Relaxed structures from a DFT study of one added water molecule (whole or as two hydroxyls) in amorphous In-Ga-Zn oxide (In:Ga:Zn = 1:2:1)

They can include metastable forms and reference structures, such as a clean host or a free molecule. Learned potentials proposed many of the starting structures, and made any amorphous part.

A periodic cell (Ga36H2In18O100Zn18), relaxed in r2SCAN:
174
Lattice="12.8322 0 0 0 12.8322 0 0 0 12.8322" pbc="T T T"
Zn 7.522 1.416 0.087
O 0.581 11.497 0.08
O 6.482 7.933 0.183
Ga 2.396 11.914 0.165
O 11.864 9.075 0.263
O 9.402 7.047 0.411
O 8.746 10.05 0.353
H 1.025 4.55 0.563
O 10.647 12.44 0.59
O 12.318 6.128 0.698
O 5.869 10.377 0.682
O 7.784 12.45 0.695
O 4.656 0.158 0.837
Ga 10.039 2.714 0.897
O 4.027 8.294 0.894
O 6.4 2.702 1.014
O 4.273 5.388 0.959
O 1.339 3.803 1.106
O 1.532 7.641 1.191
In 12.514 0.132 1.344
O 1.671 0.829 1.291
Ga 7.315 9.311 1.281
O 11.716 2.18 1.42
O 7.258 5.522 1.562
O 2.983 10.92 1.641
Ga 9.23 11.662 1.614
Ga 4.765 11.393 1.733
In 5.515 6.884 1.911
Zn 5.018 1.695 1.988
Ga 2.45 9.14 1.954
Ga 11.931 9.477 2.045
Ga 7.297 3.801 2.187
Ga 12.744 3.407 2.298
Zn 3.262 4.381 2.277
Zn 8.792 6.558 2.273
O 8.959 2.964 2.382
O 10.639 10.708 2.615
In 0.276 6.574 2.684
O 7.32 8.042 2.704
O 0.771 9.726 2.794
O 7.714 10.599 2.835
O 3.63 2.633 2.861
O 8.742 0.187 3.002
O 11.474 7.923 2.964
Zn 2.162 1.385 3.101
O 12.097 4.817 3.22
O 2.029 5.407 3.388
O 12.403 12.821 3.419
O 5.121 11.135 3.536
O 3.314 8.711 3.558
O 5.917 0.853 3.705
Ga 7.193 12.225 3.708
O 0.625 2.525 3.805
O 6.537 3.75 3.849
O 4.807 6.127 3.758
Ga 9.212 1.706 3.909
O 9.538 6.091 3.956
Ga 7.628 9.232 4.142
Ga 11.285 11.516 4.155
Zn 3.004 6.881 4.353
Ga 10.417 7.65 4.432
O 10.691 2.619 4.524
Ga 12.056 1.369 4.648
Zn 10.661 4.616 4.632
O 2.368 0.359 4.724
Zn 0.747 9.29 4.706
Ga 4.46 9.544 4.709
Ga 5.838 5.141 4.9
O 0.93 7.333 4.92
In 4.309 12.617 4.86
In 1.258 4.245 4.975
O 9.177 8.911 4.979
O 10.407 0.039 5.054
Ga 6.21 2.219 5.093
O 8.031 1.891 5.348
O 6.198 9.106 5.302
O 11.902 10.257 5.287
O 7.512 11.698 5.438
O 12.423 4.971 5.998
O 6.648 6.37 6.033
O 3.926 8.026 6.005
O 4.163 10.841 6.005
O 5.555 3.724 6.118
O 11.156 7.586 6.098
O 12.69 1.03 6.322
O 5.095 1.073 6.25
O 2.15 2.798 6.305
O 2.776 5.404 6.266
Ga 1.703 0.995 6.378
Ga 12.751 6.781 6.51
O 9.543 4.449 6.596
O 1.401 9.847 6.56
In 9.222 12.228 6.58
Ga 5.634 7.722 6.788
Zn 8.977 2.67 6.874
Zn 9.693 8.762 6.909
Zn 6.803 10.572 6.872
Zn 8.19 5.76 7.085
Ga 2.893 7.036 7.202
Ga 2.814 10.737 7.249
In 12.409 10.285 7.341
Ga 2.765 4.017 7.515
Zn 11.266 4.483 7.544
O 2.417 12.525 7.489
O 8.767 10.447 7.596
O 9.363 1.056 7.866
O 1.222 7.274 7.873
Ga 5.276 0.589 8.024
Ga 5.79 3.621 7.951
O 8.698 7.415 8.044
O 11.173 11.822 7.988
O 6.3 8.964 8.054
O 4.455 6.814 8.195
In 11.662 0.971 8.322
O 6.247 11.879 8.268
O 6.507 1.96 8.373
O 11.739 6.16 8.407
O 7.036 4.834 8.46
O 11.147 9.079 8.474
O 11.583 3.044 8.745
O 4.111 3.626 8.672
O 1.45 4.481 8.734
O 0.865 1.441 8.796
O 3.446 10.056 8.849
Zn 5.286 10.487 9.23
Ga 7.538 8.301 9.304
In 9.954 10.614 9.386
O 4.163 0.556 9.481
In 10.324 7.259 9.475
In 2.121 0.06 9.626
In 7.969 1.067 9.577
Ga 0.542 3.089 9.594
In 0.559 6.186 9.662
O 8.776 2.984 9.784
Ga 4.814 6.835 9.988
O 1.125 11.077 9.956
Ga 7.869 4.553 10.06
O 6.604 7.089 10.289
O 8.995 8.891 10.364
O 11.332 1.063 10.543
Zn 3.339 3.794 10.522
Ga 2.525 9.734 10.482
O 8.89 12.184 10.503
O 9.153 5.807 10.579
In 10.557 3.039 10.803
O 12.29 4.382 10.776
O 3.872 8.195 10.944
O 6.149 10.007 10.87
O 1.663 3.002 11.041
O 4.148 5.493 11.037
O 11.095 10.953 11.114
O 6.662 0.629 11.238
O 11.483 7.168 11.243
O 0.991 8.946 11.289
In 4.635 0.834 11.542
O 1.357 6.329 11.531
Ga 0 10.527 11.457
H 0.004 4.377 11.577
O 6.941 4.557 11.639
Ga 10.379 12.757 11.629
O 2.578 0.371 11.675
O 3.461 10.626 11.844
In 7.332 11.377 11.848
O 4.082 2.745 12.117
In 7.658 6.455 12.138
Ga 4.888 9.298 12.232
O 9.387 1.712 12.31
Zn 10.063 8.905 12.302
Ga 10.776 5.946 12.541
In 3.125 6.724 12.527
Ga 0.212 7.602 12.48
Zn 5.325 4.138 12.569
O 10.26 4.185 12.634
Zn 2.129 2.167 12.703

A periodic cell (Ga36H2In18O100Zn18), relaxed in HSE06:
174
Lattice="12.8322 0 0 0 12.8322 0 0 0 12.8322" pbc="T T T"
Zn 7.527 1.393 0.092
O 0.573 11.526 0.075
O 6.481 7.919 0.197
Ga 2.386 11.919 0.162
O 11.872 9.095 0.294
O 9.372 7.014 0.446
O 8.746 10.022 0.354
H 0.99 4.547 0.574
O 10.653 12.441 0.587
O 12.325 6.137 0.687
O 5.856 10.362 0.704
O 7.797 12.42 0.683
O 4.668 0.151 0.84
Ga 10.042 2.718 0.896
O 4.248 5.4 0.939
O 4.015 8.282 0.871
O 6.406 2.692 1.015
O 1.316 3.807 1.111
O 1.524 7.649 1.185
In 12.508 0.142 1.349
O 1.656 0.836 1.288
Ga 7.305 9.306 1.281
O 11.709 2.183 1.435
O 7.222 5.506 1.589
O 2.981 10.917 1.627
Ga 9.241 11.647 1.602
Ga 4.758 11.39 1.739
In 5.496 6.876 1.894
Zn 5.028 1.685 1.996
Ga 2.451 9.139 1.951
Ga 11.951 9.481 2.067
Ga 7.286 3.787 2.196
Ga 12.742 3.401 2.313
Zn 3.253 4.391 2.273
Zn 8.738 6.549 2.301
O 8.954 2.962 2.374
O 10.646 10.708 2.616
In 0.279 6.564 2.663
O 7.295 8.046 2.707
O 3.628 2.636 2.831
O 0.789 9.739 2.805
O 7.715 10.595 2.846
O 8.756 0.182 2.993
O 11.513 7.927 2.989
Zn 2.164 1.395 3.095
O 12.094 4.821 3.209
O 2.014 5.4 3.394
O 12.392 12.83 3.418
O 3.351 8.698 3.529
O 5.104 11.134 3.541
O 5.927 0.835 3.715
O 4.806 6.093 3.736
Ga 7.219 12.225 3.716
O 0.624 2.531 3.82
Ga 9.216 1.706 3.893
O 6.532 3.728 3.855
O 9.553 6.097 3.956
Ga 7.627 9.224 4.141
Ga 11.274 11.526 4.151
Zn 3.014 6.882 4.331
Ga 10.432 7.648 4.434
O 10.693 2.61 4.517
Zn 10.668 4.614 4.629
O 2.397 0.366 4.714
Ga 12.055 1.366 4.659
Zn 0.744 9.304 4.714
Ga 4.463 9.546 4.697
Ga 5.829 5.121 4.895
O 0.965 7.35 4.912
In 4.323 12.604 4.875
In 1.272 4.239 4.983
O 9.17 8.883 4.979
O 10.409 0.038 5.066
Ga 6.221 2.2 5.1
O 8.043 1.892 5.335
O 6.198 9.113 5.303
O 11.891 10.269 5.279
O 7.531 11.713 5.446
O 12.454 4.986 6.003
O 6.637 6.352 6.026
O 3.935 8.005 5.985
O 4.115 10.826 5.986
O 5.574 3.704 6.123
O 11.188 7.592 6.091
O 12.701 1.026 6.327
O 5.111 1.055 6.257
O 2.149 2.787 6.304
O 2.793 5.377 6.266
Ga 1.712 0.982 6.356
Ga 12.79 6.795 6.468
O 9.569 4.445 6.597
O 1.366 9.872 6.583
In 9.229 12.243 6.591
Zn 9.007 2.663 6.847
Ga 5.638 7.719 6.772
Zn 9.699 8.752 6.91
Zn 6.828 10.566 6.872
Zn 8.189 5.74 7.076
Ga 2.913 7.013 7.181
In 12.37 10.298 7.323
Ga 2.794 10.744 7.256
Ga 2.778 3.994 7.51
O 2.424 12.537 7.489
Zn 11.289 4.509 7.555
O 8.788 10.46 7.586
O 1.243 7.245 7.846
O 9.361 1.062 7.875
Ga 5.283 0.569 8.034
Ga 5.802 3.596 7.954
O 8.722 7.388 8.033
O 6.318 8.944 8.041
O 11.173 11.836 7.998
O 4.459 6.829 8.191
O 6.208 11.841 8.248
In 11.672 0.973 8.339
O 6.511 1.937 8.393
O 7.051 4.804 8.458
O 11.745 6.17 8.456
O 11.137 9.091 8.469
O 11.591 3.042 8.741
O 4.123 3.619 8.665
O 1.461 4.455 8.725
O 0.853 1.427 8.839
O 3.428 10.052 8.847
Zn 5.279 10.449 9.226
Ga 7.555 8.262 9.271
In 9.949 10.615 9.387
O 4.169 0.558 9.489
In 10.331 7.27 9.492
In 2.139 0.067 9.63
In 7.986 1.09 9.6
Ga 0.542 3.084 9.605
In 0.605 6.164 9.622
O 8.776 2.995 9.829
Ga 4.801 6.856 9.986
O 1.143 11.107 9.972
Ga 7.865 4.564 10.071
O 6.59 7.103 10.282
O 8.975 8.902 10.327
O 11.312 1.082 10.546
Zn 3.349 3.792 10.517
Ga 2.509 9.747 10.482
O 8.885 12.191 10.502
O 9.125 5.835 10.579
In 10.567 3.045 10.805
O 12.287 4.393 10.767
O 3.86 8.21 10.94
O 6.113 10.038 10.9
O 4.109 5.519 11.017
O 1.657 3.034 11.053
O 11.104 10.985 11.09
O 6.664 0.621 11.239
O 11.385 7.242 11.313
O 0.964 8.976 11.283
Ga 0.001 10.565 11.449
In 4.644 0.832 11.546
O 1.331 6.382 11.496
H 0.003 4.384 11.561
O 6.921 4.593 11.637
Ga 10.377 12.76 11.628
O 2.596 0.378 11.68
O 3.437 10.628 11.849
In 7.339 11.37 11.839
O 4.097 2.743 12.095
In 7.649 6.474 12.128
Ga 4.86 9.319 12.238
O 9.387 1.714 12.323
Zn 10.077 8.852 12.338
In 3.104 6.735 12.505
Ga 0.191 7.632 12.471
Zn 5.323 4.137 12.583
O 10.279 4.181 12.628
Ga 10.763 5.95 12.575
Zn 2.133 2.169 12.697

A periodic cell (Ga36In18O99Zn18), relaxed in r2SCAN:
171
Lattice="12.8322 0 0 0 12.8322 0 0 0 12.8322" pbc="T T T"
Zn 7.54 1.48 0.086
Zn 2.209 2.202 0.108
O 0.559 11.554 0.067
O 6.487 7.958 0.21
O 11.824 9.1 0.241
Ga 2.366 12.002 0.192
O 9.414 7.1 0.38
O 8.704 10.113 0.374
O 10.636 12.45 0.593
O 5.854 10.428 0.71
O 7.754 12.515 0.731
O 4.614 0.219 0.812
O 12.262 6.28 0.77
Ga 10.095 2.732 0.91
O 4.036 8.334 0.918
O 6.334 2.744 0.968
O 4.292 5.382 0.996
O 1.528 3.664 1.115
O 1.554 7.661 1.237
Ga 7.292 9.338 1.307
In 12.5 0.117 1.392
O 1.708 0.709 1.385
O 11.758 2.167 1.428
O 7.297 5.542 1.538
O 2.981 10.935 1.625
Ga 9.223 11.684 1.613
Ga 4.737 11.447 1.741
In 5.535 6.888 1.92
Zn 5.05 1.7 2.041
Ga 2.439 9.175 1.978
Ga 11.92 9.468 2.043
Ga 7.289 3.817 2.142
Ga 0.08 3.395 2.185
Zn 3.135 4.298 2.178
Zn 8.825 6.594 2.253
O 8.941 2.942 2.355
O 10.629 10.705 2.618
In 0.303 6.546 2.691
O 7.348 8.04 2.713
O 0.756 9.773 2.788
O 3.678 2.619 2.945
O 7.7 10.586 2.864
O 8.766 0.16 3.029
O 11.529 7.94 3.027
Zn 2.195 1.38 3.151
O 12.165 4.748 3.151
O 2.065 5.401 3.418
O 5.104 11.15 3.539
O 12.388 12.801 3.455
O 3.271 8.739 3.597
O 5.939 0.847 3.708
Ga 7.205 12.213 3.722
O 0.639 2.492 3.828
O 6.55 3.767 3.815
O 4.862 6.221 3.797
Ga 9.21 1.706 3.893
O 9.592 6.088 3.916
Ga 7.628 9.21 4.166
Ga 11.27 11.492 4.178
Zn 3.018 6.883 4.361
Zn 10.704 4.584 4.507
Ga 10.448 7.64 4.466
O 10.682 2.595 4.552
O 2.402 0.315 4.748
Ga 12.07 1.365 4.663
Zn 0.744 9.265 4.694
Ga 4.449 9.536 4.727
Ga 5.873 5.162 4.879
In 4.351 12.606 4.901
In 1.27 4.215 4.969
O 0.959 7.324 4.958
O 9.178 8.88 5.006
O 10.405 0.006 5.097
Ga 6.22 2.231 5.068
O 8.027 1.872 5.326
O 6.183 9.094 5.316
O 11.904 10.222 5.295
O 7.478 11.686 5.458
O 12.434 4.968 5.962
O 3.897 8 6.044
O 4.159 10.824 6.032
O 5.603 3.734 6.096
O 6.644 6.372 6.062
O 11.168 7.551 6.145
O 12.709 0.961 6.337
O 5.102 1.1 6.272
O 2.77 5.353 6.321
Ga 1.715 0.941 6.363
O 2.087 2.765 6.386
O 9.467 4.438 6.506
Ga 12.783 6.752 6.532
O 1.399 9.783 6.594
In 9.189 12.202 6.592
Zn 9.019 2.635 6.83
Ga 5.605 7.702 6.818
Zn 9.696 8.754 6.929
Zn 6.771 10.543 6.883
Zn 8.199 5.773 7.082
Ga 2.862 7.004 7.25
In 12.401 10.238 7.348
Ga 2.8 10.708 7.263
Zn 11.16 4.513 7.422
Ga 2.869 3.954 7.509
O 2.376 12.494 7.521
O 8.741 10.423 7.621
O 9.361 1.038 7.859
Ga 5.92 3.606 7.912
Ga 5.312 0.598 8.046
O 1.195 7.106 7.955
O 11.157 11.768 7.989
O 8.716 7.406 8.061
O 6.288 8.942 8.081
O 4.436 6.811 8.242
In 11.646 0.906 8.297
O 6.205 11.85 8.257
O 6.582 1.937 8.376
O 11.595 2.993 8.465
O 7.097 4.843 8.481
O 11.715 6.035 8.461
O 11.136 9.056 8.501
O 4.247 3.558 8.615
O 3.422 10.073 8.883
O 0.859 1.403 8.981
O 1.796 4.303 9.074
Ga 7.565 8.294 9.305
Zn 5.267 10.484 9.255
Ga 0.403 3.088 9.382
In 9.935 10.609 9.403
O 4.162 0.563 9.493
In 10.349 7.246 9.488
In 8.048 1.124 9.623
In 2.151 12.807 9.657
O 8.879 3.025 9.806
In 0.43 5.971 9.857
Ga 4.811 6.946 10.026
O 1.088 11.06 9.979
Ga 7.917 4.557 10.089
Zn 3.417 3.994 10.343
O 6.604 7.135 10.319
O 9.014 8.881 10.393
O 11.241 1.052 10.465
Ga 2.503 9.746 10.524
O 8.85 12.19 10.531
O 9.148 5.845 10.614
In 10.664 3.074 10.841
O 12.541 4.014 10.79
O 6.119 10.064 10.912
O 3.858 8.275 10.987
O 4.2 5.581 11.081
O 11.066 10.967 11.125
O 6.636 0.728 11.249
O 11.608 7.007 11.177
O 1 8.987 11.384
In 4.596 0.931 11.53
Ga 12.794 10.526 11.505
O 6.931 4.555 11.634
O 1.423 6.391 11.561
Ga 10.363 12.772 11.634
O 2.482 0.566 11.707
O 3.439 10.759 11.825
O 3.869 2.89 11.904
In 7.275 11.454 11.883
In 7.65 6.469 12.151
O 9.412 1.741 12.323
Zn 10.002 8.969 12.335
Ga 4.855 9.372 12.264
Zn 5.265 4.189 12.522
Ga 0.242 7.608 12.508
Ga 10.803 5.965 12.575
In 3.123 6.732 12.615
O 10.279 4.217 12.657

A periodic cell (Ga36H2In18O100Zn18), relaxed in r2SCAN:
174
Lattice="12.8322 0 0 0 12.8322 0 0 0 12.8322" pbc="T T T"
Zn 7.52 1.504 0.04
Zn 2.081 2.224 0.116
O 6.762 7.999 0.136
O 11.84 9.086 0.29
O 9.481 7.047 0.407
O 8.765 10.16 0.431
O 5.865 10.354 0.642
O 10.623 12.496 0.57
O 4.6 0.149 0.727
O 7.745 12.537 0.698
O 12.397 6.296 0.762
O 4.288 8.091 0.832
Ga 10.089 2.761 0.927
O 6.312 2.719 0.97
O 4.284 5.274 1.052
O 1.479 3.655 1.233
O 1.593 7.757 1.205
O 2.942 10.744 1.163
In 12.47 0.209 1.355
O 1.704 0.607 1.415
Ga 7.369 9.383 1.354
O 7.287 5.525 1.52
Ga 4.639 11.348 1.592
Ga 9.238 11.733 1.582
O 11.595 2.168 1.766
Zn 5.009 1.613 1.977
In 5.572 6.808 1.952
Ga 2.248 9.282 2.041
Ga 7.25 3.799 2.148
Ga 11.828 9.472 2.073
Zn 8.835 6.58 2.232
Ga 0.025 3.405 2.297
Zn 3.128 4.222 2.251
O 8.918 2.99 2.364
In 0.301 6.568 2.724
O 7.351 8.041 2.707
O 10.585 10.734 2.653
O 0.648 9.856 2.862
O 7.595 10.61 2.903
O 8.792 0.201 2.975
O 3.68 2.522 2.965
O 11.489 7.936 3.05
Zn 2.141 1.342 3.162
O 12.129 4.798 3.213
O 2.052 5.401 3.441
O 4.821 11.089 3.412
O 3.232 8.719 3.501
O 12.392 12.806 3.453
O 5.926 0.787 3.662
Ga 7.276 12.278 3.729
O 6.473 3.763 3.796
O 4.841 6.218 3.816
Ga 9.236 1.741 3.867
O 0.628 2.498 3.904
O 9.525 6.07 3.92
Ga 7.583 9.212 4.181
Ga 11.285 11.505 4.21
Zn 2.998 6.898 4.335
Ga 10.377 7.615 4.47
Zn 10.668 4.603 4.559
Ga 4.384 9.557 4.638
Ga 12.043 1.35 4.694
O 10.656 2.616 4.665
O 2.358 0.294 4.767
Zn 0.576 9.293 4.801
In 4.316 12.593 4.823
Ga 5.838 5.154 4.894
O 0.898 7.35 4.938
Ga 6.169 2.218 5.026
In 1.25 4.228 5.017
O 9.137 8.882 5.007
O 10.375 0.048 5.063
O 7.986 1.886 5.246
O 6.109 9.102 5.277
O 11.818 10.295 5.45
O 7.475 11.699 5.452
O 12.422 4.973 6.01
O 3.836 8.001 5.989
O 4.144 10.82 5.982
O 5.552 3.721 6.079
O 6.607 6.385 6.053
O 11.1 7.501 6.141
O 5.062 1.087 6.204
O 2.729 5.365 6.323
Ga 1.716 0.929 6.388
O 12.704 0.92 6.369
O 2.051 2.764 6.453
O 9.438 4.465 6.497
Ga 12.738 6.77 6.533
O 1.35 9.801 6.594
In 9.211 12.182 6.587
Zn 9.032 2.631 6.724
Ga 5.556 7.732 6.762
Zn 9.738 8.804 6.923
Zn 6.713 10.576 6.872
Zn 8.179 5.811 7.066
Ga 2.812 7.037 7.224
Ga 2.784 10.7 7.204
Zn 11.111 4.537 7.442
Ga 2.862 3.983 7.523
O 2.428 12.491 7.531
O 8.647 10.41 7.613
In 12.487 10.392 7.596
O 9.3 1.068 7.809
Ga 5.899 3.604 7.882
O 1.155 7.132 7.947
Ga 5.208 0.608 7.996
O 10.975 11.803 7.96
O 8.699 7.427 8.051
O 6.235 8.938 8.055
O 4.382 6.838 8.213
O 6.067 11.841 8.246
In 11.631 0.884 8.308
O 6.514 1.924 8.319
O 7.047 4.871 8.447
O 11.56 2.99 8.453
O 11.689 6.045 8.483
O 11.099 9.088 8.508
O 4.247 3.651 8.625
O 3.348 9.938 8.798
O 0.808 1.37 9.089
O 1.774 4.333 9.084
Zn 5.184 10.43 9.229
Ga 0.394 3.103 9.297
Ga 7.524 8.288 9.272
O 4.079 0.715 9.435
In 9.819 10.605 9.384
In 7.978 1.103 9.542
In 10.33 7.272 9.493
O 0.586 11.209 9.48
In 2.148 12.69 9.689
O 8.791 3.005 9.783
In 0.421 6.013 9.854
Ga 7.856 4.552 10.04
Ga 4.782 6.904 9.984
O 6.562 7.151 10.332
O 11.131 1.034 10.425
Zn 3.417 3.98 10.359
O 8.966 8.854 10.396
O 9.153 5.787 10.546
Ga 2.603 9.59 10.501
O 8.771 12.2 10.523
O 12.501 4.028 10.74
In 10.567 3.103 10.787
O 6.133 10.044 10.859
O 3.944 8.328 11.002
O 4.158 5.605 11.09
O 6.585 0.75 11.218
O 11.621 7.027 11.186
O 0.959 9.134 11.237
Ga 12.761 10.691 11.187
O 10.929 10.88 11.152
O 3.017 11.219 11.224
H 12.783 1.429 11.45
In 4.537 1.001 11.469
O 1.46 6.566 11.507
O 6.928 4.558 11.623
Ga 10.269 12.777 11.626
O 2.446 0.762 11.676
H 12.813 2.95 11.845
O 3.872 2.952 11.931
In 7.172 11.502 11.874
In 7.775 6.418 12.12
O 0.077 2.014 12.221
Ga 5.29 8.958 12.243
O 9.397 1.793 12.329
Zn 10.071 9.137 12.262
Zn 5.286 4.168 12.549
Ga 0.259 7.728 12.485
Ga 10.904 5.982 12.633
O 0.423 11.77 12.595
O 10.387 4.22 12.658
In 3.108 6.631 12.703
Ga 2.242 12.085 12.828

A periodic cell (Ga36H2In18O100Zn18), relaxed in HSE06:
174
Lattice="12.8322 0 0 0 12.8322 0 0 0 12.8322" pbc="T T T"
Zn 7.524 1.497 0.043
Zn 2.079 2.215 0.123
O 6.778 8.016 0.123
O 11.839 9.085 0.302
O 9.468 7.015 0.421
O 8.773 10.152 0.457
O 10.627 12.491 0.564
O 4.612 0.144 0.728
O 5.859 10.349 0.659
O 7.757 12.524 0.683
O 12.399 6.31 0.761
O 4.308 8.061 0.813
Ga 10.097 2.771 0.936
O 6.325 2.717 0.979
O 4.263 5.277 1.041
O 1.477 3.647 1.24
O 1.596 7.765 1.201
O 2.937 10.74 1.156
In 12.463 0.202 1.361
O 1.685 0.596 1.416
Ga 7.361 9.387 1.358
O 7.257 5.516 1.545
Ga 4.63 11.347 1.594
Ga 9.245 11.728 1.576
O 11.611 2.168 1.744
Zn 5.026 1.603 1.985
In 5.556 6.791 1.954
Ga 2.237 9.288 2.047
Ga 11.832 9.469 2.081
Ga 7.249 3.791 2.165
Zn 8.802 6.573 2.239
Ga 0.028 3.401 2.302
Zn 3.119 4.224 2.251
O 8.92 2.983 2.367
In 0.297 6.559 2.718
O 7.324 8.039 2.701
O 10.595 10.738 2.654
O 3.677 2.515 2.939
O 0.648 9.867 2.865
O 7.583 10.599 2.921
O 8.79 0.19 2.97
O 11.511 7.94 3.066
Zn 2.14 1.348 3.158
O 12.117 4.798 3.187
O 4.797 11.099 3.414
O 2.033 5.394 3.451
O 3.251 8.716 3.48
O 12.378 12.814 3.453
O 5.933 0.772 3.679
Ga 7.287 12.268 3.742
O 6.473 3.746 3.808
O 4.837 6.187 3.81
Ga 9.24 1.725 3.864
O 0.627 2.507 3.914
O 9.537 6.075 3.913
Ga 7.573 9.191 4.179
Ga 11.278 11.513 4.211
Zn 2.999 6.901 4.324
Zn 10.669 4.597 4.544
Ga 10.384 7.611 4.47
O 10.659 2.606 4.649
Ga 4.378 9.563 4.63
Ga 12.047 1.351 4.7
O 2.378 0.312 4.769
Zn 0.563 9.308 4.808
In 4.32 12.587 4.838
Ga 5.831 5.136 4.9
O 0.914 7.367 4.923
Ga 6.182 2.2 5.038
In 1.262 4.221 5.027
O 9.124 8.854 5.003
O 10.367 0.049 5.064
O 7.998 1.883 5.242
O 6.099 9.105 5.274
O 11.806 10.312 5.455
O 7.491 11.712 5.465
O 12.443 4.99 5.996
O 3.833 7.988 5.983
O 4.104 10.814 5.968
O 5.574 3.702 6.088
O 6.591 6.373 6.055
O 11.126 7.51 6.132
O 5.075 1.071 6.214
O 2.737 5.347 6.33
Ga 1.715 0.924 6.382
O 12.707 0.911 6.369
O 2.04 2.76 6.465
O 9.456 4.466 6.498
Ga 12.767 6.783 6.5
O 1.325 9.825 6.607
In 9.217 12.197 6.596
Zn 9.056 2.629 6.707
Ga 5.55 7.732 6.754
Zn 9.748 8.801 6.918
Zn 6.736 10.574 6.876
Zn 8.172 5.797 7.063
Ga 2.82 7.021 7.219
Ga 2.768 10.705 7.212
Zn 11.133 4.559 7.435
Ga 2.852 3.973 7.534
O 2.422 12.498 7.536
O 8.668 10.423 7.606
In 12.472 10.403 7.603
O 9.29 1.072 7.816
Ga 5.9 3.586 7.891
O 1.16 7.112 7.928
Ga 5.212 0.592 8.009
O 8.719 7.413 8.044
O 6.252 8.927 8.045
O 10.975 11.817 7.971
O 4.382 6.855 8.215
O 6.042 11.816 8.232
In 11.637 0.885 8.319
O 6.506 1.909 8.35
O 11.58 2.979 8.403
O 7.061 4.839 8.45
O 11.687 6.046 8.512
O 11.094 9.1 8.509
O 4.246 3.65 8.62
O 3.335 9.937 8.798
O 0.79 1.363 9.13
O 1.768 4.322 9.088
Ga 7.541 8.263 9.249
Zn 5.182 10.407 9.227
Ga 0.383 3.102 9.278
O 4.081 0.694 9.446
In 9.815 10.612 9.38
In 10.338 7.281 9.498
O 0.579 11.221 9.474
In 7.993 1.122 9.555
In 2.148 12.693 9.694
O 8.795 3.013 9.827
In 0.414 6.004 9.862
Ga 4.777 6.923 9.984
Ga 7.86 4.563 10.053
O 6.555 7.17 10.322
O 11.106 1.045 10.422
Zn 3.434 3.99 10.357
O 8.964 8.866 10.373
O 9.133 5.819 10.543
Ga 2.595 9.59 10.499
O 8.767 12.208 10.524
O 12.479 4.024 10.712
In 10.569 3.092 10.816
O 6.105 10.081 10.883
O 3.947 8.347 10.999
O 4.141 5.628 11.079
O 10.929 10.884 11.141
O 6.582 0.752 11.219
O 11.612 7.03 11.194
O 0.947 9.14 11.228
Ga 12.765 10.704 11.175
O 2.978 11.221 11.216
H 0.005 1.444 11.427
In 4.537 1.001 11.471
O 1.454 6.576 11.501
O 6.92 4.597 11.625
Ga 10.265 12.78 11.626
O 2.459 0.755 11.686
H 12.829 2.962 11.805
O 3.892 2.947 11.919
In 7.159 11.519 11.869
In 7.774 6.443 12.11
O 0.1 2.037 12.189
Ga 5.298 8.961 12.247
O 9.405 1.797 12.349
Zn 10.083 9.179 12.256
Ga 0.255 7.736 12.483
Zn 5.29 4.165 12.563
Ga 10.902 5.989 12.643
O 0.412 11.776 12.591
O 10.405 4.22 12.661
In 3.104 6.636 12.693
Ga 2.228 12.08 12.826
